Trigonal Hg2CrAl3O8 from first principles

Hg2CrAl3O8 was derived from Zn2CrAl3O8 (R-3m; itself a constructed crystal) by replacing Zn by Hg.

How was it computed?
The geometry is from r2SCAN (VASP, 520 eV cutoff) under symmetry constraints. Single-point runs followed with the hybrid HSE06 (VASP). Values from PBEsol (VASP) follow a separate relaxation.

Computing times, on virtual CPUs of a shared Intel Xeon server
Method | k-points | One run
r2SCAN (VASP) | 7×7×7 | not given
r2SCAN (GPAW) | 7×7×7 | 8.9 min on 8 CPUs
PBEsol (VASP) | 7×7×7 | not given
MS-B86bl (VASP) | 7×7×7 | not given
revTPSS (VASP) | 7×7×7 | not given
HSE06 (VASP) | 3×3×3 | not given
M06-SX (VASP) | 3×3×3 | not given
PBEsol+DMFT (w2dynamics) | 6×6×6 | not given
One run is the wall time to compute the 14-atom cell from scratch, at fixed geometry with those k-points, plus any analysis of its bands, orbitals and charges, which differs between methods. Semilocal runs correct the energies, forces and stresses of HSE06 (VASP) and M06-SX (VASP) for a coarse k-mesh, and a single run's time leaves them out. DMFT's k-points and times are for primitive cells, which can have fewer atoms, and one run covers its bands and all the iterations of its loop.

Spin-orbit coupling is left out of the properties listed below, though the crystal holds Hg. The HSE06 k-mesh is coarse, which can put its gap about 0.05 eV off. The spins were started parallel, and another order may lie lower.

Where are the atoms?
The crystal is trigonal (R-3m). Its primitive cell in fractional coordinates:
a, b, c = 6.103, 6.103, 6.103 Å; α, β, γ = 58.28°, 58.28°, 58.28°
O 0.2267 0.2267 0.2267
O 0.7733 0.7733 0.7733
O 0.235 0.8149 0.235
O 0.765 0.1851 0.765
O 0.235 0.235 0.8149
O 0.765 0.765 0.1851
O 0.8149 0.235 0.235
O 0.1851 0.765 0.765
Al 0 0 0.5
Al 0.5 0 0
Al 0 0.5 0
Cr 0 0 0
Hg 0.3682 0.3682 0.3682
Hg 0.6318 0.6318 0.6318

What does the calculation predict?
Band gap (eV): r2SCAN gives 1.39, HSE06 gives 2.88, PBEsol gives 0.36
Formation energy (eV/atom): r2SCAN gives −2.280, PBEsol gives −2.091
Spin moment per atom (μB): r2SCAN gives 0.21, HSE06 gives 0.21, PBEsol gives 0.21
Volume per atom (Å³): r2SCAN gives 11.03, PBEsol gives 11.01

In r2SCAN the valence edge is mainly Cr d and O p; the conduction edge is mainly Hg s and O s. Dynamical mean-field theory (PBEsol+DMFT in w2dynamics; U = 5.7 eV and J = 0.7 eV on Cr d; a static U of 8 eV on O p) describes the paramagnet at 600 K. Such results depend on U and J. The paramagnet is an insulator, but the Monte Carlo doesn't settle the size of its gap. It has unscreened d moments of up to 3.0 μB.

What is known of its stability?
At 0 K, the machine-learned potential PET-OMat-S finds no imaginary vibration at the zone centre.